Relaxed crystal structures

BaTa8O14 (Pbam), relaxed in r2SCAN:
{"group": "Pbam", "cell": {"a": 9.378, "b": 10.259, "c": 5.953}, "sites": [["Ba", "2a", 0, 0, 0], ["Ta", "4g", 0.1182, 0.3363, 0], ["Ta", "4h", 0.118, 0.8369, 0.5], ["Ta", "8i", 0.1231, 0.5757, 0.2296], ["O", "2b", 0, 0, 0.5], ["O", "2d", 0, 0.5, 0.5], ["O", "4g", 0.2422, 0.1572, 0], ["O", "4h", 0.2294, 0.677, 0.5], ["O", "8i", 0.0062, 0.7541, 0.2486], ["O", "8i", 0.243, 0.9123, 0.2529]]}

SrTa8O14 (Pbam), relaxed in r2SCAN:
{"group": "Pbam", "cell": {"a": 9.266, "b": 10.256, "c": 5.944}, "sites": [["Sr", "2a", 0, 0, 0], ["Ta", "4g", 0.1187, 0.3361, 0], ["Ta", "4h", 0.1165, 0.8372, 0.5], ["Ta", "8i", 0.1245, 0.576, 0.2297], ["O", "2b", 0, 0, 0.5], ["O", "2d", 0, 0.5, 0.5], ["O", "4g", 0.236, 0.1532, 0], ["O", "4h", 0.2318, 0.6782, 0.5], ["O", "8i", 0.0055, 0.7545, 0.2476], ["O", "8i", 0.239, 0.9133, 0.2489]]}

RaNb8O14 (Pbam), relaxed in r2SCAN:
{"group": "Pbam", "cell": {"a": 9.44, "b": 10.294, "c": 5.965}, "sites": [["Ra", "2a", 0, 0, 0], ["Nb", "4g", 0.1187, 0.3353, 0], ["Nb", "4h", 0.1195, 0.8364, 0.5], ["Nb", "8i", 0.123, 0.576, 0.231], ["O", "2b", 0, 0, 0.5], ["O", "2d", 0, 0.5, 0.5], ["O", "4g", 0.2464, 0.1571, 0], ["O", "4h", 0.2292, 0.6781, 0.5], ["O", "8i", 0.0068, 0.7527, 0.2487], ["O", "8i", 0.2455, 0.912, 0.2529]]}

SrNb8O14 (Pbam), relaxed in r2SCAN:
{"group": "Pbam", "cell": {"a": 9.255, "b": 10.281, "c": 5.949}, "sites": [["Sr", "2a", 0, 0, 0], ["Nb", "4g", 0.1195, 0.335, 0], ["Nb", "4h", 0.117, 0.8371, 0.5], ["Nb", "8i", 0.1253, 0.5767, 0.2313], ["O", "2b", 0, 0, 0.5], ["O", "2d", 0, 0.5, 0.5], ["O", "4g", 0.2365, 0.1514, 0], ["O", "4h", 0.233, 0.6802, 0.5], ["O", "8i", 0.0057, 0.7537, 0.2466], ["O", "8i", 0.2393, 0.9136, 0.2468]]}

PbNb8O14 (Pbam), relaxed in r2SCAN:
{"group": "Pbam", "cell": {"a": 9.263, "b": 10.304, "c": 5.954}, "sites": [["Pb", "2a", 0, 0, 0], ["Nb", "4g", 0.1192, 0.3351, 0], ["Nb", "4h", 0.1162, 0.8365, 0.5], ["Nb", "8i", 0.1255, 0.5761, 0.2314], ["O", "2b", 0, 0, 0.5], ["O", "2d", 0, 0.5, 0.5], ["O", "4g", 0.2371, 0.1518, 0], ["O", "4h", 0.2325, 0.68, 0.5], ["O", "8i", 0.0054, 0.7522, 0.2482], ["O", "8i", 0.2404, 0.9127, 0.2481]]}
